Relaxed structures from a DFT study of perovskite SrTiO3 with 1 Ba for Sr in 4 formula units; (001) film at -2% biaxial strain

They can include metastable forms, forms that only their symmetry keeps from distorting, and reference structures, such as a clean host or a free molecule. Many lattices were held, and may come from another functional. Learned potentials proposed many of the starting structures, and made any amorphous part.

A crystal, started in the perovskite structure (BaSr3Ti4O12), relaxed in PBEsol while clamped as a (001) film:
{"group": "P4mm", "cell": {"a": 5.43, "c": 8.037}, "sites": [["Ba", "1b", 0.5, 0.5, 0.5169], ["O", "2c", 0, 0.5, 0.0053], ["O", "2c", 0, 0.5, 0.5023], ["O", "4d", 0.2478, 0.2478, 0.7582], ["O", "4d", 0.2492, 0.2492, 0.2499], ["Sr", "1a", 0, 0, 0.0218], ["Sr", "1a", 0, 0, 0.525], ["Sr", "1b", 0.5, 0.5, 0.0222], ["Ti", "2c", 0, 0.5, 0.2713], ["Ti", "2c", 0, 0.5, 0.7773]]}

A crystal, started in the perovskite structure (BaSr3Ti4O12), relaxed in PBEsol while clamped as a (001) film:
{"group": "Cmm2", "cell": {"a": 7.679, "b": 7.679, "c": 8.029}, "sites": [["Ba", "2b", 0, 0.5, 0.5161], ["O", "4c", 0.25, 0.25, 0.0057], ["O", "4c", 0.25, 0.25, 0.5028], ["O", "4d", 0.2335, 0, 0.253], ["O", "4d", 0.2367, 0.5, 0.7614], ["O", "4e", 0, 0.2325, 0.7571], ["O", "4e", 0, 0.2644, 0.2489], ["Sr", "2a", 0, 0, 0.0199], ["Sr", "2a", 0, 0, 0.5218], ["Sr", "2b", 0, 0.5, 0.0199], ["Ti", "4c", 0.25, 0.25, 0.2708], ["Ti", "4c", 0.25, 0.25, 0.7767]]}

A crystal, started in the perovskite structure (BaSr3Ti4O12), relaxed in r2SCAN+rVV10 while clamped as a (001) film:
{"group": "Cmm2", "cell": {"a": 7.691, "b": 7.691, "c": 8.039}, "sites": [["Ba", "2b", 0, 0.5, 0.516], ["O", "4c", 0.25, 0.25, 0.0055], ["O", "4c", 0.25, 0.25, 0.5025], ["O", "4d", 0.2462, 0, 0.2511], ["O", "4d", 0.2494, 0.5, 0.7601], ["O", "4e", 0, 0.2448, 0.7593], ["O", "4e", 0, 0.2516, 0.2503], ["Sr", "2a", 0, 0, 0.0198], ["Sr", "2a", 0, 0, 0.5222], ["Sr", "2b", 0, 0.5, 0.0202], ["Ti", "4c", 0.25, 0.25, 0.2705], ["Ti", "4c", 0.25, 0.25, 0.7768]]}

A crystal, started in the perovskite structure (BaSr3Ti4O12), relaxed in LDA while clamped as a (001) film:
{"group": "Cmm2", "cell": {"a": 7.603, "b": 7.603, "c": 7.924}, "sites": [["Ba", "2b", 0, 0.5, 0.5146], ["O", "4c", 0.25, 0.25, 0.0076], ["O", "4c", 0.25, 0.25, 0.5055], ["O", "4d", 0.2266, 0, 0.2556], ["O", "4d", 0.2299, 0.5, 0.7644], ["O", "4e", 0, 0.2257, 0.7575], ["O", "4e", 0, 0.2704, 0.2492], ["Sr", "2a", 0, 0, 0.017], ["Sr", "2a", 0, 0, 0.5177], ["Sr", "2b", 0, 0.5, 0.0167], ["Ti", "4c", 0.25, 0.25, 0.2684], ["Ti", "4c", 0.25, 0.25, 0.774]]}
